Relaxed crystal structures

V2Ag2C (P-3m1), relaxed in r2SCAN:
{"group": "P-3m1", "cell": {"a": 2.919, "c": 9.158}, "sites": [["C", "1a", 0, 0, 0], ["V", "2d", "1/3", "2/3", 0.1169], ["Ag", "2d", "1/3", "2/3", 0.6314]]}

V6Ag3C4 (P-31m), relaxed in r2SCAN:
{"group": "P-31m", "cell": {"a": 5.06, "c": 13.925}, "sites": [["C", "2c", "1/3", "2/3", 0], ["V", "6k", 0.356, 0, 0.089], ["C", "6k", 0.6683, 0, 0.1735], ["V", "2e", 0, 0, 0.2448], ["V", "4h", "1/3", "2/3", 0.2507], ["Ag", "6k", 0.3318, 0, 0.4148]]}

V2Ag6C (P-3m1), relaxed in r2SCAN:
{"group": "P-3m1", "cell": {"a": 2.913, "c": 18.618}, "sites": [["C", "1a", 0, 0, 0], ["V", "2d", "1/3", "2/3", 0.0576], ["Ag", "2d", "1/3", "2/3", 0.8184], ["Ag", "2c", 0, 0, 0.3092], ["Ag", "2d", "1/3", "2/3", 0.4365]]}

V2Ag6C (R-3m), relaxed in r2SCAN:
{"group": "R-3m", "cell": {"a": 2.908, "c": 56.083}, "sites": [["C", "3a", 0, 0, 0], ["V", "6c", 0, 0, 0.3141], ["Ag", "6c", 0, 0, 0.0608], ["Ag", "6c", 0, 0, 0.4366], ["Ag", "6c", 0, 0, 0.1878]]}
